Relaxed structures from a DFT study of SiF2 adsorbed on Si(100)-(2×1), with one Cl on each dimer atom

They can include metastable forms and reference structures, such as a clean host or a free molecule. Learned potentials proposed many of the starting structures, and made any amorphous part.

A slab (Cl8F2H16Si57), relaxed in r2SCAN+rVV10 with the first 32 atoms held:
83
Lattice="10.8715 0 0 0 10.8715 0 0 0 28" pbc="T T F"
H 0.805 0.805 5.004
H 6.24 0.804 5
H 1.913 1.913 5.004
H 7.35 1.914 5
H 3.523 3.523 5.004
H 8.958 3.522 5
H 4.63 4.63 5.004
H 10.068 4.632 5
H 0.804 6.24 5
H 6.241 6.241 5.004
H 7.348 7.348 5.004
H 1.914 7.35 5
H 3.522 8.958 5
H 8.959 8.959 5.004
H 4.632 10.068 5
H 10.066 10.066 5.004
Si 0 0 5.927
Si 5.436 0 5.927
Si 2.718 2.718 5.927
Si 8.154 2.718 5.927
Si 0 5.436 5.927
Si 5.436 5.436 5.927
Si 2.718 8.154 5.927
Si 8.154 8.154 5.927
Si 4.077 1.359 7.286
Si 9.513 1.359 7.286
Si 1.359 4.077 7.286
Si 6.795 4.077 7.286
Si 4.077 6.795 7.286
Si 9.513 6.795 7.286
Si 1.359 9.513 7.286
Si 6.795 9.513 7.286
Si 8.133 0.022 8.643
Si 5.458 2.696 8.643
Si 10.85 2.74 8.643
Si 8.176 5.414 8.643
Si 2.696 5.458 8.643
Si 0.022 8.132 8.643
Si 5.415 8.176 8.642
Si 2.74 10.85 8.643
Si 1.358 1.359 9.922
Si 4.077 4.077 9.921
Si 6.796 6.796 9.922
Si 9.513 9.512 9.923
Si 6.795 1.359 10.077
Si 9.513 4.077 10.077
Si 1.359 6.795 10.078
Si 4.077 9.512 10.077
Si 0 0 11.245
Si 2.717 2.719 11.243
Si 5.436 5.437 11.242
Si 8.154 8.154 11.245
Si 8.155 2.717 11.473
Si 0 5.436 11.475
Si 2.718 8.154 11.474
Si 5.438 10.87 11.473
Si 9.578 1.292 12.725
Si 4.01 1.422 12.72
Si 1.424 4.011 12.726
Si 6.733 4.146 12.721
Si 4.145 6.731 12.725
Si 9.447 6.861 12.727
Si 6.861 9.447 12.727
Si 1.293 9.578 12.726
Si 2.215 0.504 13.937
Si 0.502 2.215 13.939
Si 4.932 3.222 13.923
Si 3.223 4.933 13.935
Si 7.65 5.94 13.942
Si 5.939 7.652 13.942
Si 10.369 8.657 13.94
Si 8.657 10.368 13.942
Cl 2.726 0.009 15.87
Cl 0.007 2.713 15.872
Cl 5.45 2.719 15.861
Cl 2.744 5.425 15.877
Cl 8.143 5.439 15.874
Cl 5.441 8.15 15.874
Cl 0 8.159 15.872
Cl 8.159 10.866 15.874
Si 3.352 2.706 18.409
F 4.282 1.425 18.663
F 4.356 3.878 18.838

A slab (Cl8F2H16Si57), relaxed in r2SCAN+rVV10 with the first 32 atoms held:
83
Lattice="10.8715 0 0 0 10.8715 0 0 0 28" pbc="T T F"
H 0.805 0.805 5.004
H 6.24 0.804 5
H 1.913 1.913 5.004
H 7.35 1.914 5
H 3.523 3.523 5.004
H 8.958 3.522 5
H 4.63 4.63 5.004
H 10.068 4.632 5
H 0.804 6.24 5
H 6.241 6.241 5.004
H 7.348 7.348 5.004
H 1.914 7.35 5
H 3.522 8.958 5
H 8.959 8.959 5.004
H 4.632 10.068 5
H 10.066 10.066 5.004
Si 0 0 5.927
Si 5.436 0 5.927
Si 2.718 2.718 5.927
Si 8.154 2.718 5.927
Si 0 5.436 5.927
Si 5.436 5.436 5.927
Si 2.718 8.154 5.927
Si 8.154 8.154 5.927
Si 4.077 1.359 7.286
Si 9.513 1.359 7.286
Si 1.359 4.077 7.286
Si 6.795 4.077 7.286
Si 4.077 6.795 7.286
Si 9.513 6.795 7.286
Si 1.359 9.513 7.286
Si 6.795 9.513 7.286
Si 8.132 0.022 8.643
Si 5.458 2.696 8.643
Si 10.85 2.74 8.643
Si 8.176 5.414 8.642
Si 2.696 5.458 8.642
Si 0.021 8.133 8.643
Si 5.414 8.176 8.643
Si 2.74 10.85 8.642
Si 1.359 1.358 9.922
Si 4.077 4.076 9.921
Si 6.796 6.796 9.921
Si 9.512 9.513 9.924
Si 6.795 1.359 10.078
Si 9.512 4.077 10.077
Si 1.359 6.795 10.076
Si 4.077 9.514 10.077
Si -0.001 0 11.246
Si 2.719 2.716 11.243
Si 5.438 5.435 11.241
Si 8.154 8.153 11.246
Si 5.436 0 11.475
Si 8.154 2.717 11.475
Si 10.87 5.436 11.473
Si 2.716 8.155 11.472
Si 9.579 1.294 12.728
Si 4.008 1.422 12.726
Si 1.419 4.005 12.721
Si 6.73 4.144 12.724
Si 4.146 6.732 12.719
Si 9.447 6.86 12.726
Si 6.86 9.447 12.727
Si 1.292 9.579 12.726
Si 2.215 0.5 13.944
Si 0.503 2.213 13.946
Si 4.932 3.221 13.936
Si 3.222 4.93 13.917
Si 7.652 5.938 13.94
Si 5.94 7.648 13.94
Si 10.368 8.657 13.941
Si 8.657 10.368 13.94
Cl 0.011 2.725 15.874
Cl 5.425 2.738 15.877
Cl 8.146 5.44 15.874
Cl 2.701 5.466 15.851
Cl 5.439 8.138 15.875
Cl 10.861 8.159 15.875
Cl 2.721 10.864 15.868
Cl 8.157 10.867 15.873
F 2.67 2.553 18.015
Si 3.183 3.935 18.645
F 1.78 4.68 18.864

A slab (Cl8F2H16Si57), relaxed in r2SCAN+rVV10 with the first 32 atoms held:
83
Lattice="10.8715 0 0 0 10.8715 0 0 0 28" pbc="T T F"
H 0.805 0.805 5.004
H 6.24 0.804 5
H 1.913 1.913 5.004
H 7.35 1.914 5
H 3.523 3.523 5.004
H 8.958 3.522 5
H 4.63 4.63 5.004
H 10.068 4.632 5
H 0.804 6.24 5
H 6.241 6.241 5.004
H 7.348 7.348 5.004
H 1.914 7.35 5
H 3.522 8.958 5
H 8.959 8.959 5.004
H 4.632 10.068 5
H 10.066 10.066 5.004
Si 0 0 5.927
Si 5.436 0 5.927
Si 2.718 2.718 5.927
Si 8.154 2.718 5.927
Si 0 5.436 5.927
Si 5.436 5.436 5.927
Si 2.718 8.154 5.927
Si 8.154 8.154 5.927
Si 4.077 1.359 7.286
Si 9.513 1.359 7.286
Si 1.359 4.077 7.286
Si 6.795 4.077 7.286
Si 4.077 6.795 7.286
Si 9.513 6.795 7.286
Si 1.359 9.513 7.286
Si 6.795 9.513 7.286
Si 8.132 0.022 8.642
Si 5.458 2.696 8.643
Si 10.85 2.74 8.643
Si 8.176 5.414 8.643
Si 2.696 5.458 8.642
Si 0.022 8.132 8.643
Si 5.415 8.175 8.643
Si 2.74 10.85 8.643
Si 1.359 1.36 9.921
Si 4.078 4.079 9.921
Si 6.796 6.795 9.923
Si 9.512 9.513 9.922
Si 6.796 1.36 10.077
Si 9.513 4.078 10.078
Si 1.359 6.794 10.077
Si 4.077 9.513 10.076
Si 10.87 0.002 11.243
Si 2.718 2.721 11.241
Si 5.436 5.436 11.245
Si 8.155 8.153 11.245
Si 8.155 2.719 11.476
Si -0.001 5.437 11.476
Si 2.719 8.153 11.473
Si 5.438 10.87 11.472
Si 9.577 1.292 12.727
Si 4.016 1.429 12.718
Si 1.426 4.013 12.725
Si 6.73 4.143 12.727
Si 4.144 6.73 12.726
Si 9.449 6.863 12.728
Si 6.861 9.446 12.725
Si 1.288 9.574 12.72
Si 2.214 0.504 13.915
Si 0.505 2.215 13.938
Si 4.931 3.224 13.94
Si 3.221 4.935 13.94
Si 7.652 5.94 13.939
Si 5.94 7.651 13.941
Si 10.368 8.659 13.947
Si 8.653 10.37 13.943
Cl 2.754 10.854 15.848
Cl 8.142 0.004 15.866
Cl 0.028 2.701 15.881
Cl 5.42 2.724 15.876
Cl 2.724 5.431 15.874
Cl 8.152 5.44 15.872
Cl 5.443 8.143 15.875
Cl 0.011 8.173 15.876
F 10.65 10.859 18.012
Si 1.207 0.318 18.657
F 1.814 9.709 18.77

A slab (Cl8F2H16Si57), relaxed in r2SCAN+rVV10 with the first 32 atoms held:
83
Lattice="10.8715 0 0 0 10.8715 0 0 0 28" pbc="T T F"
H 0.805 0.805 5.004
H 6.24 0.804 5
H 1.913 1.913 5.004
H 7.35 1.914 5
H 3.523 3.523 5.004
H 8.958 3.522 5
H 4.63 4.63 5.004
H 10.068 4.632 5
H 0.804 6.24 5
H 6.241 6.241 5.004
H 7.348 7.348 5.004
H 1.914 7.35 5
H 3.522 8.958 5
H 8.959 8.959 5.004
H 4.632 10.068 5
H 10.066 10.066 5.004
Si 0 0 5.927
Si 5.436 0 5.927
Si 2.718 2.718 5.927
Si 8.154 2.718 5.927
Si 0 5.436 5.927
Si 5.436 5.436 5.927
Si 2.718 8.154 5.927
Si 8.154 8.154 5.927
Si 4.077 1.359 7.286
Si 9.513 1.359 7.286
Si 1.359 4.077 7.286
Si 6.795 4.077 7.286
Si 4.077 6.795 7.286
Si 9.513 6.795 7.286
Si 1.359 9.513 7.286
Si 6.795 9.513 7.286
Si 8.132 0.022 8.643
Si 5.458 2.696 8.643
Si 10.85 2.74 8.643
Si 8.175 5.415 8.642
Si 2.696 5.458 8.643
Si 0.021 8.133 8.643
Si 5.414 8.176 8.643
Si 2.74 10.85 8.642
Si 1.358 1.358 9.921
Si 4.077 4.077 9.922
Si 6.796 6.796 9.922
Si 9.512 9.514 9.923
Si 6.795 1.359 10.078
Si 9.512 4.077 10.077
Si 1.359 6.796 10.076
Si 4.077 9.514 10.077
Si 0 0.001 11.246
Si 2.719 2.716 11.242
Si 5.438 5.435 11.243
Si 8.153 8.155 11.245
Si 5.436 0.001 11.475
Si 8.153 2.719 11.475
Si 10.87 5.438 11.472
Si 2.717 8.156 11.473
Si 9.578 1.295 12.726
Si 4.011 1.425 12.726
Si 1.421 4.008 12.718
Si 6.73 4.144 12.727
Si 4.146 6.734 12.72
Si 9.447 6.862 12.725
Si 6.86 9.447 12.727
Si 1.293 9.579 12.727
Si 2.216 0.504 13.941
Si 0.504 2.214 13.94
Si 4.935 3.22 13.942
Si 3.224 4.93 13.915
Si 7.655 5.938 13.943
Si 5.942 7.648 13.942
Si 10.367 8.659 13.94
Si 8.656 10.37 13.939
Cl 2.712 0.011 15.876
Cl 0.013 2.714 15.875
Cl 5.408 2.74 15.882
Cl 2.679 5.45 15.851
Cl 8.16 5.436 15.869
Cl 5.431 8.147 15.873
Cl 10.862 8.166 15.876
Cl 8.156 10.87 15.872
F 5.634 5.365 18.026
F 3.866 3.807 18.731
Si 4.17 5.379 18.677

A slab (Cl8F2H16Si57), relaxed in r2SCAN+rVV10 with the first 32 atoms held:
83
Lattice="10.8715 0 0 0 10.8715 0 0 0 28" pbc="T T F"
H 0.805 0.805 5.004
H 6.24 0.804 5
H 1.913 1.913 5.004
H 7.35 1.914 5
H 3.523 3.523 5.004
H 8.958 3.522 5
H 4.63 4.63 5.004
H 10.068 4.632 5
H 0.804 6.24 5
H 6.241 6.241 5.004
H 7.348 7.348 5.004
H 1.914 7.35 5
H 3.522 8.958 5
H 8.959 8.959 5.004
H 4.632 10.068 5
H 10.066 10.066 5.004
Si 0 0 5.927
Si 5.436 0 5.927
Si 2.718 2.718 5.927
Si 8.154 2.718 5.927
Si 0 5.436 5.927
Si 5.436 5.436 5.927
Si 2.718 8.154 5.927
Si 8.154 8.154 5.927
Si 4.077 1.359 7.286
Si 9.513 1.359 7.286
Si 1.359 4.077 7.286
Si 6.795 4.077 7.286
Si 4.077 6.795 7.286
Si 9.513 6.795 7.286
Si 1.359 9.513 7.286
Si 6.795 9.513 7.286
Si 8.133 0.02 8.642
Si 5.454 2.7 8.643
Si 10.849 2.742 8.644
Si 8.177 5.416 8.641
Si 2.696 5.458 8.643
Si 0.025 8.129 8.643
Si 5.415 8.176 8.645
Si 2.739 10.847 8.639
Si 1.358 1.354 9.915
Si 4.073 4.08 9.927
Si 6.8 6.796 9.923
Si 9.514 9.508 9.919
Si 6.794 1.361 10.07
Si 9.518 4.089 10.081
Si 1.361 6.791 10.082
Si 4.069 9.509 10.079
Si 2.708 2.714 11.239
Si 5.434 5.447 11.245
Si 8.164 8.149 11.248
Si 0.001 10.867 11.237
Si 5.429 0.005 11.46
Si 8.149 2.73 11.461
Si 0.008 5.44 11.493
Si 2.714 8.148 11.486
Si 9.578 1.307 12.697
Si 4.009 1.43 12.715
Si 1.435 4.001 12.736
Si 6.727 4.152 12.718
Si 4.147 6.728 12.743
Si 6.849 9.449 12.7
Si 1.285 9.575 12.732
Si 9.461 6.871 12.752
Si 2.225 0.494 13.928
Si 0.504 2.189 13.935
Si 4.943 3.216 13.944
Si 7.66 5.936 13.937
Si 5.96 7.654 13.939
Si 8.62 10.407 13.9
Si 3.233 4.923 13.959
Si 10.33 8.713 13.954
Cl 8.092 0.052 15.82
Cl 5.509 2.663 15.844
F 0.766 5.524 15.833
Cl 10.858 2.549 15.894
Cl 8.148 5.425 15.869
Cl 5.555 8.153 15.892
Cl 2.75 10.866 15.854
Si 2.34 5.566 16.018
Cl 10.708 8.423 15.952
F 2.696 7.066 16.357
Cl 2.838 4.425 17.609
